Relaxed structures: In0.3125Al0.3125Ga0.375N/Al0.5Ga0.5N on GaN(0001)

Each layer is strained to the substrate's lattice, and an alloy is one quasirandom cell.

Bulk In0.3125Al0.3125Ga0.375N, strained in its (0001) plane (5 Al, 6 Ga, 5 In and 16 N atoms), relaxed in r2SCAN+rVV10:
32
Lattice="6.364 0 0 -3.182 5.5114 0 0 0 10.7469" pbc="T T T"
N 3.229 3.66 0.628
N -0.057 3.78 0.581
N 1.692 0.836 0.748
N 4.668 0.883 0.779
Al -1.598 4.588 1.32
Ga 1.593 4.569 1.299
Ga 3.168 1.841 1.439
In 0.013 1.85 1.444
N -1.681 4.688 3.222
N 1.687 4.632 3.266
N 3.135 1.809 3.406
N 0.042 1.709 3.538
Ga 3.203 3.683 3.981
Al 1.596 0.879 4.066
Ga 4.763 0.899 4.052
In -0.018 3.717 4.068
N 3.286 3.595 5.925
N 1.638 0.902 6.013
N 4.737 1.003 6.01
N -0.08 3.641 6.143
Al 3.191 1.857 6.624
Ga 0.002 1.826 6.679
Ga -1.611 4.566 6.749
In 1.645 4.57 6.809
N 3.172 2.031 8.501
N -0.004 1.995 8.624
N -1.614 4.459 8.72
N 1.596 4.459 8.923
In 1.616 0.94 9.388
In 4.734 0.977 9.431
Al -0.027 3.68 9.404
Al 3.195 3.656 9.422

A superlattice of the two layers (21 Al, 20 Ga, 7 In and 48 N atoms), relaxed in r2SCAN:
96
Lattice="6.364 0 0 -3.182 5.5114 0 0 0 31.2716" pbc="T T T"
N 1.689 0.84 0.601
N 4.675 0.888 0.668
N 3.224 3.693 0.686
N -0.038 3.804 0.658
Al -1.594 4.628 1.306
Ga 1.6 4.609 1.318
In 0.021 1.832 1.376
Ga 3.165 1.835 1.355
N -1.682 4.729 3.21
N 1.689 4.672 3.275
N 3.135 1.825 3.353
N 0.043 1.732 3.489
Ga 3.207 3.702 3.942
Al 1.597 0.912 4.038
Ga 4.762 0.937 4.029
In -0.022 3.736 4.024
N 3.287 3.611 5.903
N 1.637 0.929 5.994
N 4.738 1.033 5.997
N -0.079 3.663 6.114
Al 3.19 1.879 6.606
Ga 0.003 1.852 6.658
Ga -1.61 4.587 6.717
In 1.647 4.593 6.774
N 3.168 2.043 8.492
N -0.003 2.009 8.616
N -1.615 4.473 8.705
N 1.595 4.474 8.904
In 1.613 0.951 9.378
In 4.734 0.989 9.412
Al -0.028 3.696 9.382
Al 3.193 3.67 9.401
N -0.06 3.791 11.319
N 3.226 3.668 11.367
N 1.689 0.841 11.499
N 4.665 0.89 11.519
Ga 1.59 4.575 12.031
Al -1.602 4.591 12.06
In 0.008 1.862 12.177
Ga 3.168 1.85 12.176
N 1.681 4.621 14.009
N -1.685 4.673 13.978
N 3.135 1.808 14.16
N 0.033 1.709 14.28
Ga 3.19 3.678 14.744
Al 1.59 0.873 14.791
Ga 4.76 0.884 14.788
In -0.015 3.711 14.827
N 1.602 0.87 16.725
N 3.226 3.638 16.733
N 4.766 0.92 16.768
N -0.038 3.635 16.94
Al 3.175 1.81 17.338
Al 0.01 1.786 17.367
Al -1.605 4.579 17.409
Ga 1.614 4.571 17.408
N 3.141 1.838 19.24
N 0.037 1.814 19.268
N 1.603 4.534 19.345
N -1.609 4.578 19.303
Al 1.595 0.899 19.882
Ga 4.765 0.907 19.894
Al -0.008 3.644 19.855
Al 3.187 3.642 19.896
N 1.634 0.922 21.778
N 4.734 0.923 21.843
N 3.185 3.608 21.785
N -0.002 3.655 21.751
Ga 0.009 1.822 22.415
Al 3.176 1.824 22.432
Ga -1.591 4.574 22.412
Ga 1.592 4.565 22.422
N 3.177 1.866 24.332
N 0.005 1.825 24.36
N -1.625 4.565 24.37
N 1.625 4.56 24.386
Ga 1.596 0.908 24.997
Ga 4.768 0.914 24.988
Ga -0.004 3.663 24.996
Al 3.186 3.658 24.977
N -0.035 3.65 26.948
N 3.222 3.649 26.873
N 1.592 0.914 26.964
N 4.775 0.957 26.951
Al 0.005 1.838 27.541
Al 3.18 1.847 27.512
Al -1.598 4.584 27.519
Ga 1.603 4.579 27.522
N 0.037 1.867 29.442
N 3.145 1.877 29.397
N -1.599 4.589 29.417
N 1.6 4.549 29.47
Al 1.609 0.914 29.999
Ga 4.753 0.927 30.016
Al -0.01 3.696 30.036
Al 3.193 3.673 30.046

A superlattice of the two layers (19 Al, 22 Ga, 7 In and 48 N atoms), relaxed in r2SCAN:
96
Lattice="6.364 0 0 -3.182 5.5114 0 0 0 31.2716" pbc="T T T"
N 0.055 1.719 0.681
N 3.145 1.824 0.67
N -1.674 4.717 0.654
N 1.7 4.665 0.662
Ga 4.783 0.947 1.337
In -0.003 3.691 1.349
Ga 3.209 3.687 1.314
Al 1.599 0.928 1.357
N 1.632 0.946 3.314
N 4.751 1.05 3.307
N 3.286 3.611 3.255
N -0.074 3.659 3.438
Al 3.195 1.88 3.932
Ga 0.006 1.858 4.002
Ga -1.605 4.593 4.028
In 1.643 4.608 4.087
N 3.179 2.034 5.815
N 0.001 2.005 5.948
N -1.608 4.47 6.016
N 1.6 4.468 6.215
In 1.622 0.945 6.69
In 4.74 0.978 6.735
Al -0.022 3.695 6.699
Al 3.199 3.667 6.711
N -0.055 3.791 8.633
N 3.23 3.668 8.677
N 1.693 0.837 8.803
N 4.669 0.884 8.837
Al -1.599 4.591 9.369
Ga 1.594 4.572 9.353
Ga 3.168 1.848 9.476
In 0.014 1.858 9.479
N 1.682 4.622 11.337
N -1.684 4.677 11.284
N 3.132 1.806 11.449
N 0.04 1.702 11.578
Ga 3.202 3.668 12.04
Al 1.595 0.876 12.099
Ga 4.757 0.902 12.083
In -0.026 3.7 12.128
N 1.636 0.895 14.045
N 4.73 1.012 14.046
N 3.288 3.565 14.006
N -0.093 3.609 14.221
Ga 0.001 1.788 14.742
Al 3.182 1.821 14.7
Ga -1.614 4.578 14.79
In 1.636 4.582 14.8
N 3.134 1.846 16.635
N 0.025 1.822 16.728
N -1.616 4.578 16.766
N 1.589 4.536 16.911
Al 1.593 0.906 17.319
Al -0.024 3.644 17.343
Ga 4.749 0.924 17.361
Al 3.183 3.635 17.366
N 1.63 0.925 19.224
N -0.019 3.65 19.23
N 4.724 0.931 19.31
N 3.185 3.6 19.251
Ga 0.004 1.819 19.88
Al 3.168 1.824 19.902
Ga -1.601 4.578 19.877
Ga 1.585 4.564 19.871
N 0.002 1.824 21.822
N 3.17 1.866 21.796
N -1.631 4.566 21.832
N 1.621 4.558 21.839
Ga 4.764 0.91 22.441
Al 3.181 3.658 22.44
Ga 1.592 0.906 22.459
Ga -0.007 3.665 22.45
N 3.221 3.649 24.338
N 1.591 0.911 24.42
N 4.773 0.955 24.4
N -0.038 3.651 24.402
Al 0.002 1.835 24.982
Al 3.18 1.842 24.966
Al -1.597 4.585 24.983
Ga 1.598 4.583 24.979
N 3.15 1.866 26.848
N 0.036 1.861 26.87
N -1.592 4.592 26.885
N 1.597 4.555 26.928
Al 1.6 0.926 27.453
Ga 4.768 0.935 27.481
Al -0.003 3.673 27.483
Al 3.192 3.666 27.482
N 1.642 0.953 29.34
N 4.739 0.957 29.424
N 3.195 3.63 29.371
N 0.004 3.678 29.38
Ga 0.022 1.823 30.011
Al 3.176 1.844 30.025
Ga -1.598 4.623 29.991
Ga 1.616 4.606 29.998
